Relaxed surfaces of Ir4AsSi3 (Pm)

Miller indices refer to the conventional cell with roughly a = 5.5 Å, b = 3.4 Å, c = 6.2 Å, beta = 90.2°. A slab's termination, or an adsorbate's site, needn't be the most stable one. Unless it was free, the lattice is the bulk crystal's, which may come from another functional.

A (001) slab (6 As, 24 Ir and 18 Si atoms), relaxed in r2SCAN with the first 24 atoms held:
48
Lattice="5.5048 0 0 0 6.9562 0 0 0 31.784" pbc="T T F"
Ir 2.661 1.739 11.515
Ir 2.661 5.217 11.515
As 4.509 0 12.34
As 4.509 3.478 12.34
Si 1.044 1.739 13.302
Si 1.044 5.217 13.302
Ir 2.762 0 14.079
Ir 2.762 3.478 14.079
Ir 0.026 0 14.625
Ir 0.026 3.478 14.625
Si 3.719 1.739 15.423
Si 3.719 5.217 15.423
Si 1.76 0 16.32
Si 1.76 3.478 16.32
Ir 5.467 1.739 17.079
Ir 5.467 5.217 17.079
Ir 2.687 1.739 17.657
Ir 2.687 5.217 17.657
As 4.534 0 18.482
As 4.534 3.478 18.482
Si 1.069 1.739 19.444
Si 1.069 5.217 19.444
Ir 2.788 0 20.221
Ir 2.788 3.478 20.221
Si 1.509 5.216 7.568
Si 0.784 1.739 7.664
Ir 2.613 0.231 8.105
Ir 2.613 3.246 8.106
Ir 5.408 3.729 8.499
Ir 5.408 6.704 8.498
Si 4.118 1.738 9.077
Si 3.615 5.217 9.201
Si 1.671 3.483 10.248
Si 1.671 6.952 10.247
Ir 5.464 1.739 10.948
Ir 5.423 5.217 10.983
Ir 0.065 0.001 20.743
Ir 0.047 3.478 20.726
Si 3.812 1.733 21.52
Si 3.816 5.225 21.518
Si 1.832 0.004 22.538
Si 1.129 3.481 22.808
Ir 5.484 1.465 23.248
Ir 5.484 5.497 23.249
Ir 2.78 2.007 23.562
Ir 2.78 4.958 23.558
As 3.849 0.003 24.589
As 4.609 3.483 24.582

A (011) slab (4 As, 16 Ir and 12 Si atoms), relaxed in r2SCAN with the first 12 atoms held:
32
Lattice="5.5048 0 0 0.0256 7.0584 0 0 0 25.3869" pbc="T T F"
Ir 5.442 0.209 11.009
Ir 2.762 3.8 11.043
Ir 2.661 0.712 11.293
Ir 0.026 4.275 11.313
Si 1.76 5.75 12.148
Si 1.044 2.267 12.174
As 4.509 0.573 13.213
Si 3.719 4.113 13.219
Ir 5.467 5.554 14.035
Ir 2.762 2.086 14.07
Ir 0.026 2.561 14.339
Ir 2.687 6.057 14.32
As 4.53 4.031 7.15
Si 3.697 0.455 7.548
Ir 0.027 1.945 8.103
Ir 2.703 5.469 8.166
Ir 2.763 2.482 8.267
Ir 5.442 6.045 8.348
Si 1.685 0.447 9.091
Si 1 3.976 9.053
As 4.465 2.288 10.196
Si 3.751 5.812 10.206
Si 1.064 0.546 15.167
Si 1.738 4.038 15.161
Si 3.793 2.349 16.287
As 4.485 5.84 16.287
Ir 2.679 0.3 17.056
Ir 0.062 3.779 17.116
Ir 5.476 0.845 17.221
Ir 2.771 4.33 17.27
Si 1.767 2.301 17.831
Si 1.013 5.847 17.872

A (11-1) slab (4 As, 16 Ir and 12 Si atoms), relaxed in r2SCAN with the first 14 atoms held:
32
Lattice="6.5116 0 0 -1.8361 6.8155 0 0 0 24.0847" pbc="T T F"
Ir 4.676 5.708 10.071
Si 1.466 0.821 10.171
Si 2.215 6.645 10.178
Ir 5.529 1.727 10.302
As 3.812 3.412 10.57
Ir 1.321 2.878 11.363
Ir 0.477 5.849 11.625
Si 4.607 5.388 12.46
Ir 4.654 0.167 12.721
Si 2.194 1.104 12.828
Si -0.392 2.096 12.821
Ir 3.671 3.001 12.952
As 1.954 4.686 13.22
Ir -0.537 4.153 14.013
Si 1.529 2.711 7.437
Ir -0.08 4.402 7.541
Si 4.273 5.306 7.608
Ir 0.89 0.436 7.72
As 5.508 2.059 7.742
Si 1.237 6.333 7.781
Ir 3.237 1.632 8.67
Ir 2.424 4.588 8.792
Si -0.125 4.033 9.846
Ir 0.486 0.274 14.181
Si 2.768 6.695 15.124
Ir 2.712 1.474 15.282
Si 0.373 2.357 15.436
Si 4.222 3.359 15.498
Ir 1.882 4.329 15.561
As 0.164 6.055 16.023
Ir 4.338 5.502 16.32
Ir 5.109 1.549 16.671

A (013) slab (6 As, 24 Ir and 18 Si atoms), relaxed in r2SCAN with the first 24 atoms held:
48
Lattice="5.5048 0 0 0.0256 12.1078 0 0 0 25.3433" pbc="T T F"
Ir 5.467 11.231 10.628
Ir 2.762 5.213 10.689
Si 1.044 3.32 10.901
Si 1.76 9.347 10.855
As 4.509 1.333 10.954
Si 3.719 7.393 10.965
Ir 2.687 11.524 11.126
Ir 0.026 5.49 11.159
Ir 5.467 8.233 12.392
Ir 2.762 2.215 12.453
Si 1.76 6.349 12.62
Si 1.044 0.322 12.666
Si 3.719 4.396 12.729
As 4.534 10.443 12.719
Ir 0.026 2.492 12.924
Ir 2.687 8.526 12.89
Ir 5.467 5.236 14.156
Ir 2.788 11.326 14.217
Si 1.76 3.352 14.384
Si 1.069 9.433 14.43
Si 3.719 1.398 14.494
As 4.534 7.446 14.483
Ir 2.687 5.529 14.655
Ir 0.052 11.603 14.688
Ir 2.68 11.305 7.381
Si 3.705 1.268 7.652
Ir 5.429 11.68 7.74
Si 0.993 9.622 7.789
Ir 0.042 2.173 8.99
As 4.579 4.465 9.032
Ir 2.746 8.273 9.007
Si 3.845 10.379 9.119
Si 1.717 0.376 9.159
Si 1.121 6.37 9.274
Ir 2.795 2.506 9.418
Ir 5.487 8.385 9.463
Ir 5.479 2.335 15.893
Ir 2.705 8.295 15.96
Si 1.673 0.434 16.109
Si 0.995 6.48 16.068
Si 3.817 10.451 16.232
Ir 2.731 2.47 16.331
As 4.735 4.586 16.438
Ir 5.506 8.671 16.378
Si 1.773 9.674 17.63
Ir 0.088 11.391 17.564
Ir 2.83 11.708 17.913
As 4.522 1.446 17.99
